Relaxed structures: Si0.03125Ge0.96875/Si0.3125Ge0.59375Sn0.09375 on Si0.03125Ge0.96875(001)

Each layer is strained to the substrate's lattice, and an alloy is one quasirandom cell.

Bulk Si0.3125Ge0.59375Sn0.09375, strained in its (001) plane (19 Ge, 10 Si and 3 Sn atoms), relaxed in r2SCAN+rVV10:
32
Lattice="7.9804 0 0 0 7.9804 0 0 0 11.3496" pbc="T T T"
Sn 0.009 4.028 0.695
Sn 3.981 4.002 0.669
Si 7.955 7.942 0.696
Ge 4.02 7.966 0.683
Ge 1.989 7.945 2.079
Si 5.993 7.941 2.076
Ge 2.002 4.019 2.299
Ge 5.979 4.021 2.29
Ge 5.974 1.91 3.538
Si 5.972 6.062 3.54
Ge 2.01 1.942 3.56
Si 2.012 6.033 3.562
Ge 0.002 1.891 4.926
Ge 3.996 6.018 4.946
Ge 7.979 6.095 4.868
Ge 3.992 1.97 5.003
Ge 4.016 4.012 6.41
Sn 7.958 4.007 6.4
Ge 0.032 7.966 6.404
Ge 3.959 7.964 6.409
Si 1.999 7.946 7.79
Ge 5.982 7.972 7.764
Ge 2.078 4.027 7.917
Si 5.9 4 7.895
Ge 2.028 1.915 9.209
Ge 5.945 1.97 9.203
Ge 5.97 6.012 9.225
Si 2.005 6.067 9.229
Si 3.992 1.882 10.593
Ge 7.973 1.88 10.599
Si 0.02 6.106 10.56
Si 3.965 6.099 10.559

A superlattice of the two layers (75 Ge, 16 Si and 5 Sn atoms), relaxed in r2SCAN:
96
Lattice="7.9804 0 0 0 7.9804 0 0 0 33.9525" pbc="T T T"
Ge 3.999 4.003 0.631
Ge 7.973 4.005 0.65
Ge 3.994 7.975 0.715
Si 7.976 7.973 0.715
Ge 1.999 3.998 2.055
Ge 5.982 3.999 2.069
Ge 1.967 7.977 2.084
Ge 6.014 7.975 2.092
Ge 1.992 2.004 3.48
Ge 5.99 2.002 3.485
Ge 1.993 5.98 3.49
Ge 5.989 5.982 3.499
Ge 0.002 2.004 4.9
Ge 3.99 1.998 4.894
Ge 0.003 5.981 4.907
Ge 3.989 5.986 4.902
Ge 0.002 0.003 6.313
Ge 3.99 0.004 6.311
Ge 0.002 3.991 6.317
Ge 3.99 3.99 6.314
Ge 1.998 0.002 7.729
Ge 5.984 0.002 7.729
Ge 1.993 3.991 7.725
Ge 5.989 3.991 7.724
Ge 1.994 2.001 9.138
Ge 5.988 2.002 9.14
Ge 1.994 5.982 9.139
Ge 5.988 5.981 9.141
Ge 3.99 2.012 10.547
Ge 0.003 1.98 10.558
Ge 0.003 6.001 10.561
Ge 3.99 5.97 10.551
Si 0.002 0.002 11.915
Ge 3.99 0.003 11.924
Ge 0.005 3.988 11.972
Ge 3.987 3.988 11.998
Ge 1.963 0.003 13.293
Ge 6.019 0.004 13.287
Ge 1.981 3.986 13.419
Ge 6.001 3.986 13.402
Ge 6.003 6.033 14.748
Ge 1.979 1.939 14.781
Ge 6.003 1.945 14.766
Ge 1.978 6.039 14.765
Ge 3.999 6.077 16.134
Ge 3.998 1.896 16.157
Ge 7.974 1.867 16.216
Ge 7.973 6.109 16.194
Sn 3.998 3.997 17.657
Sn 7.975 3.997 17.677
Ge 4.022 7.966 17.65
Si 7.955 7.967 17.695
Ge 1.996 7.947 19.054
Si 5.989 7.95 19.055
Ge 2.001 4.018 19.264
Ge 5.982 4.013 19.284
Ge 2.015 1.944 20.534
Ge 5.97 1.905 20.529
Si 2.01 6.03 20.53
Si 5.974 6.065 20.512
Ge 0 6.095 21.839
Ge 0.007 1.887 21.901
Ge 3.995 6.016 21.911
Ge 3.988 1.97 21.983
Ge 4.015 4.014 23.378
Sn 7.957 4.007 23.372
Ge 0.034 7.963 23.378
Ge 3.957 7.96 23.377
Ge 5.978 7.968 24.732
Si 2.002 7.943 24.758
Ge 2.081 4.027 24.885
Si 5.894 3.999 24.861
Ge 2.033 1.911 26.172
Ge 5.938 1.969 26.166
Ge 5.964 6.009 26.19
Si 2.009 6.067 26.192
Ge 7.972 1.879 27.548
Si 0.021 6.104 27.507
Si 3.962 6.101 27.529
Si 3.989 1.877 27.563
Sn 0.014 4.029 28.987
Sn 3.973 4.001 28.981
Si 7.952 7.938 28.98
Ge 4.018 7.964 29.011
Ge 1.959 7.944 30.381
Si 6.018 7.937 30.38
Ge 1.991 4.019 30.609
Ge 5.987 4.025 30.575
Ge 6.001 1.919 31.818
Si 5.994 6.054 31.836
Ge 1.979 1.937 31.862
Si 1.986 6.037 31.865
Ge 4.001 1.955 33.231
Ge 3.996 6.035 33.193
Ge 7.974 6.052 33.226
Ge 7.97 1.938 33.276
